Relaxed crystal structures

Ba9In3O2 (P-3m1), relaxed in r2SCAN:
{"group": "P-3m1", "cell": {"a": 7.89, "c": 9.676}, "sites": [["Ba", "3e", 0.5, 0, 0], ["Ba", "6i", 0.1735, 0.8265, 0.3231], ["In", "1a", 0, 0, 0], ["In", "2d", "1/3", "2/3", 0.6642], ["O", "2d", "1/3", "2/3", 0.1674]]}

Ni9In3H2 (P-3m1), relaxed in r2SCAN:
{"group": "P-3m1", "cell": {"a": 5.257, "c": 6.439}, "sites": [["Ni", "3e", 0.5, 0, 0], ["Ni", "6i", 0.1644, 0.8356, 0.3352], ["In", "1a", 0, 0, 0], ["In", "2d", "1/3", "2/3", 0.6653], ["H", "2d", "1/3", "2/3", 0.1724]]}

Ni6H (P-3m1), relaxed in r2SCAN:
{"group": "P-3m1", "cell": {"a": 4.979, "c": 6.094}, "sites": [["Ni", "3e", 0.5, 0, 0], ["Ni", "6i", 0.164, 0.836, 0.3366], ["Ni", "1a", 0, 0, 0], ["Ni", "2d", "1/3", "2/3", 0.6649], ["H", "2d", "1/3", "2/3", 0.1654]]}

La9Co2Sn3 (P-3m1), relaxed in r2SCAN:
{"group": "P-3m1", "cell": {"a": 7.382, "c": 9.051}, "sites": [["La", "3e", 0.5, 0, 0], ["La", "6i", 0.1645, 0.8355, 0.3361], ["Co", "2d", "1/3", "2/3", 0.1785], ["Sn", "1a", 0, 0, 0], ["Sn", "2d", "1/3", "2/3", 0.664]]}

Pa3Ru9B2 (P-3m1), relaxed in r2SCAN:
{"group": "P-3m1", "cell": {"a": 5.821, "c": 7.129}, "sites": [["Pa", "1a", 0, 0, 0], ["Pa", "2d", "1/3", "2/3", 0.3379], ["Ru", "3e", 0.5, 0, 0], ["Ru", "6i", 0.1613, 0.8387, 0.6622], ["B", "2d", "1/3", "2/3", 0.8172]]}

La9Co2In3 (P-3m1), relaxed in r2SCAN:
{"group": "P-3m1", "cell": {"a": 7.433, "c": 9.137}, "sites": [["La", "3e", 0.5, 0, 0], ["La", "6i", 0.1653, 0.8347, 0.3326], ["Co", "2d", "1/3", "2/3", 0.1703], ["In", "1a", 0, 0, 0], ["In", "2d", "1/3", "2/3", 0.6594]]}

Ni3InH (Pm-3m), relaxed in r2SCAN:
{"group": "Pm-3m", "cell": {"a": 3.729}, "sites": [["In", "1a", 0, 0, 0], ["Ni", "3c", 0, 0.5, 0.5], ["H", "1b", 0.5, 0.5, 0.5]]}
